Relaxed structures: Fm-3m Pt(100) on Pmc21 InGaN2(110) [wurtzite (10-10)]

10 cells of Pt(100) on 2 of InGaN2(110), with [011] along [001]; the film is strained by −2.1% and −3.2% in the plane and +3.9% along its normal. The learned potential PET-MAD placed the film on the substrate, for up to three pairs of terminations. DFT then relaxed up to 6 Å on each side of the interface, with the rest of the substrate held and the rest of the film rigid, and the same atoms of each slab alone.

The interface (Ga32In32N64Pt60), relaxed in r2SCAN+rVV10:
188
Lattice="5.4497 0 0 0 13.4711 0 0 0 48" pbc="T T F"
N 4.896 2.796 7.234
N 4.645 5.939 7.214
N 4.896 9.532 7.234
N 4.645 12.674 7.214
In 2.856 2.738 7.328
In 2.856 9.474 7.328
Ga 2.87 6.052 7.555
Ga 2.87 12.788 7.555
N 1.915 4.494 8.032
N 1.915 11.23 8.032
In 5.426 0.948 8.063
Ga 5.41 4.426 8.064
In 5.426 7.684 8.063
Ga 5.41 11.161 8.064
N 2.129 0.937 8.219
N 2.129 7.672 8.219
N 4.901 4.467 10.041
N 4.901 11.202 10.041
N 4.674 0.874 10.127
In 2.733 4.386 10.1
N 4.674 7.609 10.127
In 2.733 11.122 10.1
Ga 2.746 0.976 10.15
Ga 2.746 7.711 10.15
In 5.434 2.638 11.037
Ga 5.439 6.076 11.021
N 1.942 6.156 10.966
In 5.434 9.373 11.037
Ga 5.439 12.812 11.021
N 1.942 12.892 10.966
N 2.159 2.582 11.099
N 2.159 9.318 11.099
N 4.896 6.12 12.924
N 4.896 12.856 12.924
N 4.676 2.545 13.042
Ga 2.732 2.631 12.993
In 2.726 6.063 12.956
N 4.676 9.281 13.042
Ga 2.732 9.366 12.993
In 2.726 12.799 12.956
Ga 0.007 1.003 13.923
N 1.951 1.088 13.874
Ga 0.007 7.738 13.923
N 1.951 7.824 13.874
N 2.172 4.249 13.993
In 0.001 4.306 13.96
In 0.001 11.041 13.96
N 2.172 10.984 13.993
N 4.896 1.042 15.825
N 4.896 7.778 15.825
In 2.726 0.985 15.857
N 4.676 4.202 15.943
Ga 2.732 4.288 15.894
In 2.726 7.72 15.857
N 4.676 10.938 15.943
Ga 2.732 11.024 15.894
Ga 0.007 2.66 16.825
N 1.951 2.746 16.776
Ga 0.007 9.396 16.825
N 1.951 9.481 16.776
N 2.172 5.906 16.894
In 0.001 5.963 16.861
N 2.172 12.642 16.894
In 0.001 12.699 16.861
N 4.896 2.699 18.726
N 4.896 9.435 18.726
In 2.726 2.642 18.759
Ga 2.732 5.946 18.795
N 4.676 5.86 18.844
In 2.726 9.378 18.759
N 4.676 12.595 18.844
Ga 2.732 12.681 18.795
Ga 0.007 4.317 19.726
N 1.951 4.403 19.677
Ga 0.007 11.053 19.726
N 1.951 11.139 19.677
N 2.172 0.828 19.795
In 0.001 0.885 19.762
In 0.001 7.621 19.762
N 2.172 7.563 19.795
N 4.896 4.357 21.627
N 4.896 11.092 21.627
N 4.676 0.781 21.745
Ga 2.732 0.867 21.697
In 2.726 4.299 21.66
N 4.676 7.517 21.745
Ga 2.732 7.603 21.697
In 2.726 11.035 21.66
Ga 0.007 5.975 22.627
N 1.951 6.06 22.578
Ga 0.007 12.71 22.627
N 1.951 12.796 22.578
In 0.001 2.542 22.663
N 2.172 2.485 22.696
N 2.172 9.221 22.696
In 0.001 9.278 22.663
N 4.889 6.027 24.518
N 4.891 12.739 24.508
Ga 2.732 2.528 24.575
N 4.67 2.454 24.629
In 2.713 5.993 24.596
Ga 2.723 9.24 24.619
N 4.666 9.168 24.634
In 2.723 12.696 24.56
Ga 0.01 0.897 25.458
N 1.945 0.997 25.452
In 5.449 4.216 25.542
Ga 5.448 7.636 25.52
In 5.445 10.925 25.539
N 2.163 4.129 25.572
N 1.951 7.734 25.601
N 2.157 10.872 25.579
N 4.868 0.931 27.309
In 2.732 0.913 27.448
N 4.832 7.688 27.377
Ga 2.719 4.131 27.466
N 4.649 4.109 27.515
N 4.631 10.812 27.508
Ga 2.708 10.933 27.474
In 2.678 7.646 27.688
Ga 5.407 2.522 28.312
N 2.097 12.567 28.325
N 1.895 2.619 28.373
N 2.072 5.681 28.409
Ga 5.373 9.257 28.44
In 5.389 12.603 28.373
In 5.355 5.913 28.487
N 1.867 9.502 28.472
Pt 2.19 2.287 30.385
Pt 2.211 5.017 30.384
Pt 2.175 10.185 30.41
Pt 2.195 12.915 30.376
Pt 4.871 2.2 30.693
Pt 4.868 7.605 30.654
Pt 4.872 10.28 30.721
Pt 4.87 4.875 30.839
Pt 4.839 12.99 30.841
Pt 2.15 7.595 30.866
Pt 3.369 0.867 32.616
Pt 3.391 3.551 32.639
Pt 3.378 11.609 32.639
Pt 0.732 0.862 32.685
Pt 0.754 3.541 32.696
Pt 0.74 8.95 32.74
Pt 3.476 8.952 32.748
Pt 0.742 11.623 32.699
Pt 0.748 6.24 32.753
Pt 3.47 6.236 32.763
Pt 2.066 2.192 34.705
Pt 4.777 2.191 34.706
Pt 4.798 4.877 34.723
Pt 2.083 7.593 34.74
Pt 2.074 10.309 34.743
Pt 4.795 10.302 34.725
Pt 2.062 12.989 34.713
Pt 4.771 12.987 34.701
Pt 2.078 4.872 34.75
Pt 4.81 7.592 34.784
Pt 0.707 0.855 36.769
Pt 3.432 0.855 36.769
Pt 0.707 3.549 36.769
Pt 3.432 3.549 36.769
Pt 0.707 6.244 36.769
Pt 3.432 6.244 36.769
Pt 0.707 8.938 36.769
Pt 3.432 8.938 36.769
Pt 0.707 11.632 36.769
Pt 3.432 11.632 36.769
Pt 2.068 2.201 38.806
Pt 4.793 2.201 38.806
Pt 2.068 4.896 38.806
Pt 4.793 4.896 38.806
Pt 2.068 7.59 38.806
Pt 4.793 7.59 38.806
Pt 2.068 10.284 38.806
Pt 4.793 10.284 38.806
Pt 2.068 12.978 38.806
Pt 4.793 12.978 38.806
Pt 0.706 0.857 40.794
Pt 3.431 0.857 40.794
Pt 0.706 3.551 40.794
Pt 3.431 3.551 40.794
Pt 0.706 6.245 40.794
Pt 3.431 6.245 40.794
Pt 0.706 8.94 40.794
Pt 3.431 8.94 40.794
Pt 0.706 11.634 40.794
Pt 3.431 11.634 40.794

The strained slab of Fm-3m Pt(100) alone (Pt60), relaxed in r2SCAN+rVV10:
60
Lattice="5.4497 0 0 0 13.4711 0 0 0 24" pbc="T T F"
Pt 2.064 2.185 6.967
Pt 4.788 2.185 6.967
Pt 2.064 4.88 6.967
Pt 4.788 4.88 6.967
Pt 2.064 7.574 6.967
Pt 4.789 7.574 6.967
Pt 2.061 10.268 6.967
Pt 4.785 10.268 6.967
Pt 2.064 12.963 6.967
Pt 4.789 12.963 6.967
Pt 0.701 0.838 8.951
Pt 3.425 0.838 8.952
Pt 0.701 3.532 8.951
Pt 3.426 3.532 8.951
Pt 0.701 6.226 8.951
Pt 3.426 6.226 8.951
Pt 0.7 8.92 8.951
Pt 3.424 8.92 8.951
Pt 0.7 11.615 8.951
Pt 3.424 11.614 8.951
Pt 2.062 2.183 10.974
Pt 4.787 2.183 10.974
Pt 2.062 4.878 10.974
Pt 4.787 4.878 10.974
Pt 2.062 7.572 10.974
Pt 4.787 7.572 10.974
Pt 2.06 10.266 10.974
Pt 4.785 10.266 10.974
Pt 2.061 12.96 10.974
Pt 4.786 12.96 10.974
Pt 0.698 0.835 13.014
Pt 3.423 0.835 13.014
Pt 0.698 3.529 13.014
Pt 3.423 3.529 13.014
Pt 0.698 6.223 13.014
Pt 3.423 6.223 13.014
Pt 0.698 8.917 13.014
Pt 3.423 8.917 13.014
Pt 0.698 11.611 13.014
Pt 3.423 11.611 13.014
Pt 2.059 2.181 15.051
Pt 4.784 2.181 15.051
Pt 2.059 4.875 15.051
Pt 4.784 4.875 15.051
Pt 2.059 7.569 15.051
Pt 4.784 7.569 15.051
Pt 2.059 10.264 15.051
Pt 4.784 10.264 15.051
Pt 2.059 12.958 15.051
Pt 4.784 12.958 15.051
Pt 0.697 0.836 17.04
Pt 3.422 0.836 17.04
Pt 0.697 3.53 17.04
Pt 3.422 3.53 17.04
Pt 0.697 6.225 17.04
Pt 3.422 6.225 17.04
Pt 0.697 8.919 17.04
Pt 3.422 8.919 17.04
Pt 0.697 11.613 17.04
Pt 3.422 11.613 17.04
